Relaxed surfaces of Ge7Ir2Si2V2 (Imm2)

Miller indices refer to the conventional cell with roughly a = 4.0 Å, b = 44.2 Å, c = 5.7 Å. A slab's termination, or an adsorbate's site, needn't be the most stable one. Unless it was free, the lattice is the bulk crystal's, which may come from another functional.

A (010) slab (14 Ge, 4 Ir, 4 Si and 4 V atoms), relaxed in r2SCAN with the first 12 atoms held:
26
Lattice="4.0356 0 0 0 5.6809 0 0 0 34.7124" pbc="T T F"
Si 0 4.304 13.313
V 0 1.479 13.351
Ir 2.018 2.901 13.356
Si 2.018 1.367 15.273
Ir 0 5.669 15.257
V 2.018 4.254 15.431
Ge 0 4.287 17.327
Ge 2.018 2.688 17.376
Ge 2.018 1.339 19.42
Ge 0 5.609 19.376
Ge 2.018 2.811 21.398
Ge 0 4.224 21.402
Ge 0 5.389 7.143
Ge 2.018 1.235 7.484
V 0 1.438 9.26
Ir 2.018 2.818 9.353
Si 0 4.238 9.371
Ir 0 0.064 11.307
Si 2.018 1.479 11.339
V 2.018 4.32 11.302
Ge 2.018 1.364 23.394
Ge 0 5.622 23.43
Ge 2.018 2.809 25.413
Ge 0 4.241 25.478
Ge 2.018 0.919 26.94
Ge 0 5.406 27.727

A (010) slab (28 Ge, 8 Ir, 8 Si and 8 V atoms), relaxed in r2SCAN:
52
Lattice="6.9684 0 0 2.2942 6.5799 0 0 0 36.7126" pbc="T T F"
Ge 4.44 5.24 7.483
Ge 0.524 0.446 8.055
Ge 3.604 2.68 8.968
Ge 3.406 0.079 9.195
Ge 8.005 5.654 9.16
Ge 1.182 3.05 9.263
Ge 6.822 2.376 11.249
Ge 4.506 3.268 11.207
Ge 4.573 5.756 11.244
Ge 9.154 6.455 11.275
Ge 3.488 2.512 13.323
Ge 7.957 3.178 13.304
Ge 5.618 6.502 13.315
Ge 8.087 5.748 13.361
V 4.612 0.826 15.244
V 2.272 4.099 15.25
Si 6.891 2.439 15.418
Ir 4.593 3.281 15.42
Si 4.55 5.726 15.421
Ir 9.223 6.57 15.418
Ir 3.509 0.036 17.329
V 1.179 0.856 17.334
Ir 1.173 3.325 17.333
V 5.812 4.147 17.336
Si 3.488 2.495 17.371
Si 8.117 5.784 17.368
Si 6.97 2.495 19.345
Si 4.635 5.785 19.342
Ir 0.025 0.035 19.379
V 4.665 0.857 19.376
Ir 4.656 3.326 19.384
V 2.326 4.146 19.379
Si 3.403 2.436 21.292
Ir 8.076 3.28 21.295
Si 8.038 5.729 21.294
Ir 5.74 6.571 21.293
V 1.125 0.809 21.463
V 5.76 4.116 21.468
Ge 6.94 2.459 23.352
Ge 4.471 3.212 23.398
Ge 4.636 5.802 23.39
Ge 9.104 6.468 23.409
Ge 8.007 3.165 25.437
Ge 3.426 2.466 25.469
Ge 7.969 5.666 25.463
Ge 5.653 6.558 25.505
Ge 2.329 6.34 27.45
Ge 4.553 3.369 27.517
Ge 6.858 2.365 27.553
Ge 4.751 5.97 27.745
Ge 1.671 3.736 28.658
Ge 3.293 1.95 29.229

A (0 11 1) slab (56 Ge, 16 Ir, 16 Si and 16 V atoms), relaxed in r2SCAN with the first 52 atoms held:
104
Lattice="4.0356 0 0 2.0178 38.3011 0 0 0 26.1751" pbc="T T F"
V 4.036 13.988 10.566
V 2.018 3.447 10.7
V 4.036 7.022 10.684
V 2.018 10.522 10.658
Ge 2.018 1.046 11.381
Ir 4.036 4.703 11.377
Ge 4.036 18.47 11.36
Ge 2.018 22.01 11.417
Ge 4.036 25.531 11.435
Ge 2.018 29.003 11.437
Ge 4.036 32.486 11.448
Ge 2.018 35.938 11.416
Ir 2.018 8.178 11.511
Ir 4.036 11.685 11.476
Ir 2.018 15.042 11.526
Si 2.018 5.818 12.188
Ge 4.036 23.186 12.197
Ge 2.018 26.686 12.249
Ge 4.036 2.378 12.266
Si 4.036 9.348 12.287
Si 2.018 12.804 12.323
Si 4.036 16.177 12.31
Ge 2.018 19.747 12.324
Ge 4.036 30.156 12.255
Ge 2.018 33.637 12.268
Ge 4.036 37.063 12.268
V 2.018 15.156 13.944
V 4.036 18.622 13.851
V 2.018 8.081 13.985
V 4.036 11.656 13.97
Ge 4.036 23.105 14.645
Ge 4.036 2.271 14.702
Ge 2.018 5.68 14.667
Ir 4.036 9.337 14.662
Ge 2.018 26.644 14.703
Ge 4.036 30.166 14.721
Ge 2.018 33.637 14.723
Ge 4.036 37.121 14.733
Ir 2.018 12.813 14.797
Ir 4.036 16.32 14.762
Ir 2.018 19.676 14.812
Si 2.018 10.452 15.474
Ge 4.036 27.82 15.483
Ge 2.018 31.32 15.535
Ge 4.036 34.79 15.54
Ge 2.018 3.396 15.554
Ge 4.036 7.012 15.552
Si 4.036 13.982 15.573
Si 2.018 17.439 15.608
Si 4.036 20.811 15.596
Ge 2.018 24.381 15.609
Ge 2.018 38.271 15.554
V 4.036 9.322 7.439
V 4.036 2.349 7.521
V 2.018 5.835 7.465
V 4.036 37.098 7.625
Ge 4.036 20.797 7.743
Ge 2.018 31.414 7.795
Ge 4.036 13.722 7.851
Ge 4.036 34.705 8.037
Ir 4.036 0.048 8.169
Ir 2.018 3.526 8.238
Ir 4.036 6.991 8.202
Ir 2.018 10.347 8.301
Ge 4.036 27.916 8.303
Ge 2.018 24.168 8.605
Si 2.018 1.178 8.858
Ge 2.018 14.787 8.929
Ge 4.036 18.559 8.942
Ge 2.018 21.741 8.913
Ge 2.018 29.169 8.924
Ge 4.036 32.365 8.949
Si 4.036 4.684 8.961
Si 2.018 8.123 8.992
Si 4.036 11.559 9.004
Ge 2.018 17.137 9.008
Ge 4.036 25.52 8.951
Ge 2.018 36.012 8.992
V 4.036 23.292 17.198
V 2.018 12.674 17.264
V 4.036 16.281 17.286
V 2.018 19.805 17.288
Ge 2.018 3.458 18.03
Ge 2.018 10.255 17.982
Ir 4.036 13.909 17.978
Ir 2.018 17.442 18.007
Ir 4.036 20.996 17.987
Ir 2.018 24.452 18.029
Ge 4.036 27.93 17.989
Ge 4.036 34.839 18.044
Ge 4.036 0.327 18.058
Ge 4.036 7.244 18.068
Ge 2.018 31.71 18.061
Ge 4.036 4.843 18.234
Ge 2.018 29.293 18.212
Ge 2.018 36.214 18.279
Si 2.018 15.09 18.518
Si 4.036 25.567 18.51
Si 4.036 18.641 18.585
Si 2.018 22.176 18.583
Ge 4.036 11.611 18.801
Ge 2.018 1.244 19.219
Ge 2.018 8.125 19.238
Ge 4.036 32.616 19.213

A (101) slab (56 Ge, 16 Ir, 16 Si and 16 V atoms), relaxed in r2SCAN with the first 52 atoms held:
104
Lattice="6.9684 0 0 -3.4842 22.1526 0 0 0 26.1563" pbc="T T F"
Ge 4.585 0 10.592
Ge 1.107 2.002 10.596
Ge 4.554 3.984 10.57
Ge 1.158 6.077 10.633
Si 4.577 8.131 10.587
Si 1.172 10.091 10.642
Si 4.656 12.061 10.642
Si 1.093 14.022 10.587
Ge -2.326 16.076 10.633
Ge 1.07 18.168 10.57
Ge -2.377 20.15 10.596
Ge 2.264 0 11.419
Ge 5.755 2.006 11.423
Ge 2.236 4.028 11.398
Ge 5.654 6.029 11.352
Ir 2.285 8.147 11.433
Ir -1.2 14.005 11.433
Ge 2.17 16.124 11.352
Ge -1.249 18.124 11.398
Ge 2.27 20.146 11.423
Ir -1.14 10.048 11.475
Ir 2.344 12.105 11.475
V -0.038 7.973 12.258
V 3.5 10.053 12.296
V 0.016 12.099 12.296
V 3.446 14.179 12.258
Ge 2.248 0 13.882
Ge 5.738 2.002 13.886
Ge 2.217 3.984 13.86
Ge 5.789 6.077 13.922
Si 2.24 8.131 13.876
Si -1.165 10.091 13.932
Si 2.319 12.061 13.932
Si -1.244 14.022 13.876
Ge 2.305 16.076 13.922
Ge -1.267 18.168 13.86
Ge 2.254 20.15 13.886
Ge 3.317 6.029 14.642
Ge -0.167 16.124 14.642
Ge 6.896 0 14.709
Ge 3.418 2.006 14.713
Ge -0.102 4.028 14.688
Ir -0.052 8.147 14.723
Ir 3.432 14.005 14.723
Ge 3.383 18.124 14.688
Ge -0.067 20.146 14.713
Ir 3.491 10.048 14.765
Ir 0.007 12.105 14.765
V 4.593 7.973 15.548
V 1.109 14.179 15.548
V 1.163 10.053 15.586
V 4.647 12.099 15.586
Ge -0.065 3.952 6.893
Ge 3.416 18.197 6.891
Ge 3.426 1.948 7.02
Ge -0.065 20.194 7.002
Ge 3.652 5.972 7.728
Si -0.025 8.033 7.724
Si 3.525 10.062 7.685
Si 0.041 12.089 7.687
Si 3.46 14.118 7.724
Ge 0.166 16.179 7.732
Ge 3.431 22.147 7.894
Ge 1.172 2.106 8.081
Ge 4.692 3.776 8.066
Ge 1.067 5.814 8.124
Ge -2.417 16.338 8.124
Ge 1.206 18.374 8.069
Ge -2.309 20.038 8.085
Ge 0.989 22.143 8.1
Ir 4.664 8.083 8.2
Ir 1.196 10.027 8.244
Ir 4.68 12.124 8.244
Ir 1.182 14.069 8.202
V 2.296 7.886 8.904
V -1.189 14.264 8.906
V -1.124 10.075 8.971
V 2.36 12.075 8.972
Ge 6.901 0.173 17.213
Ge 3.252 2.165 17.232
Ge -0.166 3.952 17.181
Ge 3.465 6.01 17.246
Si -0.087 8.115 17.185
Si 3.408 14.048 17.188
Ge -0.01 16.146 17.245
Ge 3.202 18.078 17.2
Ge -0.048 20.013 17.223
Si 3.437 10.105 17.259
Si -0.042 12.053 17.257
Ge 4.458 0.068 17.452
Ge -2.481 20.142 17.503
Ir 4.55 8.172 17.927
Ir 1.075 13.984 17.93
Ir 1.122 10.076 18.042
Ir 4.612 12.081 18.044
Ge 0.975 5.97 18.062
Ge -2.47 16.17 18.106
Ge 4.55 4.028 18.262
Ge 1.035 2.089 18.406
Ge 1.009 18.089 18.448
V 2.177 7.948 18.602
V -1.29 14.181 18.625
V -1.213 10.064 18.798
V 2.272 12.086 18.797

A (071) slab (42 Ge, 12 Ir, 12 Si and 12 V atoms), relaxed in r2SCAN with the first 42 atoms held:
78
Lattice="4.0356 0 0 2.0178 29.767 0 0 0 29.4854" pbc="T T F"
Ge 4.036 0.517 11.514
Ge 4.036 19.487 11.508
V 2.018 8.775 11.775
Ge 2.018 6.282 11.91
Si 4.036 17.04 11.929
Ge 2.018 3.859 12.27
Ge 2.018 22.926 12.345
V 4.036 12.264 12.549
Ir 4.036 9.85 12.713
Ge 2.018 20.519 12.73
Ge 4.036 7.386 13.067
Ge 4.036 26.357 13.14
V 2.018 15.684 13.296
Ge 4.036 23.901 13.366
Ir 2.018 13.21 13.611
Si 2.018 10.759 13.75
Ge 2.018 29.743 13.909
V 4.036 19.085 13.972
Ge 2.018 27.304 14.189
Ir 4.036 16.638 14.351
Si 4.036 14.179 14.626
Ge 2.018 3.371 14.688
Ge 2.018 0.92 14.96
Ir 2.018 19.901 15.141
Ge 4.036 6.744 15.419
Si 2.018 17.543 15.424
Ge 4.036 4.312 15.742
Ge 4.036 23.282 15.735
V 2.018 12.569 16.003
Ge 2.018 10.077 16.137
Si 4.036 20.835 16.156
Ge 2.018 7.654 16.498
Ge 2.018 26.721 16.573
V 4.036 16.059 16.777
Ir 4.036 13.645 16.94
Ge 2.018 24.314 16.957
Ge 4.036 11.181 17.295
Ge 2.018 0.385 17.368
V 2.018 19.479 17.524
Ge 4.036 27.696 17.593
Ir 2.018 17.005 17.839
Si 2.018 14.553 17.978
Ge 4.035 15.157 7.101
Si 4.035 12.815 7.814
Ge 2.017 16.235 8.107
Ge 4.036 22.357 8.505
V 2.018 11.789 9.098
Ge 4.036 19.852 9.124
Ge 2.018 18.367 9.157
Ir 2.018 9.419 9.464
V 4.036 15.153 9.756
Ge 2.018 23.116 9.819
Ge 2.018 25.569 10.102
Ir 4.036 12.773 10.215
Ge 4.036 29.387 10.345
Si 4.035 10.29 10.395
Ge 4.036 26.884 10.686
Ir 2.018 16.185 10.766
Ge 4.036 2.986 11.112
Si 2.018 13.771 11.207
Ge 4.036 1.561 18.124
V 4.036 22.835 18.24
Ge 4.035 4.008 18.258
Ir 4.036 20.398 18.592
Si 4.036 17.968 18.833
Ge 2.018 7.189 18.938
Ir 2.018 23.544 19.298
Ge 2.018 4.733 19.543
Ge 4.036 8.502 19.478
Si 2.018 21.262 19.705
Ge 4.036 10.909 19.816
V 2.018 16.404 20.23
Ge 2.018 13.93 20.434
V 4.036 20.086 21.011
Ge 2.018 11.547 21.148
Ir 4.035 17.572 21.154
Ge 4.036 15.131 21.582
Si 2.018 18.734 21.695
